Relaxed point defects in Ti5Si4 (Pnma)

Each is one defect in a periodic cell, named by the atoms that it adds and removes. Nearby atoms may have rearranged, and its site needn't be the most stable one. Unless it was free, the lattice is the bulk crystal's, which may come from another functional.

W in place of one Ti atom (Si32Ti39W), relaxed in r2SCAN:
72
Lattice="-6.4884 0 6.6197 0 0 13.2394 0 12.6384 0" pbc="T T T"
Ti -1.029 1.593 1.142
Ti -1.029 4.726 1.142
Ti -0.015 7.52 2.141
Ti -0.015 11.437 2.141
Si -1.944 9.479 2.366
Si -2.116 0.482 3.089
Si -2.116 5.838 3.089
Ti -2.178 3.16 3.285
Si -0.255 9.479 4.019
Ti -2.21 7.914 4.452
Ti -2.21 11.044 4.452
Ti -3.227 1.219 5.455
Ti -3.227 5.1 5.455
Si -1.295 3.16 5.672
Si -3.502 9.479 5.909
Si -1.131 6.804 6.394
Si -1.131 12.154 6.394
W -5.423 3.16 6.647
Ti -1.066 9.479 6.594
Si -5.355 0.481 6.841
Si -5.355 5.838 6.841
Si -2.986 3.16 7.327
Si -5.188 9.479 7.565
Ti -1.045 1.586 7.759
Ti -1.045 4.733 7.759
Ti -3.261 7.523 7.789
Ti -3.261 11.435 7.789
Ti -4.284 1.589 8.779
Ti -4.284 4.73 8.779
Ti -0.015 7.533 8.757
Ti -0.015 11.425 8.757
Si -1.946 9.479 8.985
Si -6.231 3.16 9.22
Si -2.109 0.48 9.71
Si -2.109 5.839 9.71
Ti -2.181 3.16 9.897
Ti -4.309 9.479 9.956
Si -4.374 6.799 10.156
Si -4.374 12.159 10.156
Si -0.258 9.479 10.64
Si -4.539 3.16 10.869
Ti -6.468 1.208 11.091
Ti -6.468 5.111 11.091
Ti -2.211 7.912 11.074
Ti -2.211 11.046 11.074
Ti -3.22 1.217 12.074
Ti -3.22 5.102 12.074
Ti -5.453 7.912 12.095
Ti -5.453 11.045 12.095
Si -1.31 3.16 12.29
Si -3.5 9.479 12.529
Si -1.135 6.799 13.016
Si -1.135 12.159 13.016
Ti -1.064 9.479 13.214
Ti -5.42 3.16 13.264
Si -5.357 0.48 13.463
Si -5.357 5.839 13.463
Si -2.985 3.16 13.962
Si -5.19 9.479 14.181
Ti -3.261 7.532 14.41
Ti -3.261 11.426 14.41
Ti -4.287 1.59 15.411
Ti -4.287 4.729 15.411
Si -6.239 3.16 15.833
Ti -4.311 9.479 16.574
Si -4.377 6.8 16.774
Si -4.377 12.157 16.774
Si -4.543 3.16 17.488
Ti -6.467 1.222 17.731
Ti -6.467 5.097 17.731
Ti -5.455 7.913 18.716
Ti -5.455 11.044 18.716

W in place of one Si atom (Si31Ti40W), relaxed in r2SCAN:
72
Lattice="-6.4884 0 6.6197 0 0 13.2394 0 12.6384 0" pbc="T T T"
Ti -1.043 1.627 1.134
Ti -1.043 4.692 1.134
Si -1.934 9.479 2.371
Si -2.121 0.481 3.066
Si -2.121 5.838 3.066
Ti -2.192 3.16 3.266
Si -0.254 9.479 4.024
Ti -2.204 7.906 4.448
Ti -2.204 11.052 4.448
Ti -0.002 1.16 4.488
Ti -0.002 5.159 4.488
Ti -3.246 1.197 5.435
Ti -3.246 5.122 5.435
Si -1.335 3.16 5.647
Si -3.494 9.479 5.901
Si -1.138 6.813 6.398
Si -1.138 12.144 6.398
Ti -5.447 3.16 6.625
Ti -1.066 9.479 6.596
Si -5.366 0.489 6.841
Si -5.366 5.831 6.841
Si -3.013 3.16 7.296
Si -5.181 9.479 7.559
Ti -1.061 1.586 7.753
Ti -1.061 4.733 7.753
Ti -3.26 7.538 7.785
Ti -3.26 11.42 7.785
Ti -4.288 1.586 8.782
Ti -4.288 4.734 8.782
Ti -6.486 7.534 8.763
Ti -0.018 7.538 8.761
Ti -6.486 11.423 8.763
Ti -0.018 11.42 8.761
Si -1.942 9.479 8.985
Si -6.202 3.16 9.289
Si -2.102 0.46 9.696
Si -2.102 5.859 9.696
Ti -2.188 3.16 9.865
Ti -4.307 9.479 9.95
Si -4.37 6.821 10.153
Si -4.37 12.136 10.153
Si -0.25 9.479 10.644
W -4.308 3.16 11.062
Ti -2.204 7.922 11.077
Ti -2.204 11.036 11.077
Ti -3.196 1.02 12.135
Ti -3.196 5.299 12.135
Ti -5.452 7.915 12.095
Ti -5.452 11.042 12.095
Si -1.361 3.16 12.255
Si -3.5 9.479 12.53
Si -1.11 6.817 13.033
Si -1.11 12.14 13.033
Ti -5.47 3.16 13.233
Ti -1.059 9.479 13.217
Si -5.382 0.476 13.474
Si -5.382 5.843 13.474
Si -3.044 3.16 13.863
Si -5.186 9.479 14.184
Ti -3.253 7.543 14.412
Ti -3.253 11.414 14.412
Ti -4.279 1.596 15.404
Ti -4.279 4.723 15.404
Si -6.232 3.16 15.832
Ti -4.302 9.479 16.573
Si -4.378 6.807 16.766
Si -4.378 12.151 16.766
Si -4.548 3.16 17.489
Ti -6.477 1.21 17.721
Ti -6.477 5.109 17.721
Ti -5.444 7.911 18.717
Ti -5.444 11.046 18.717
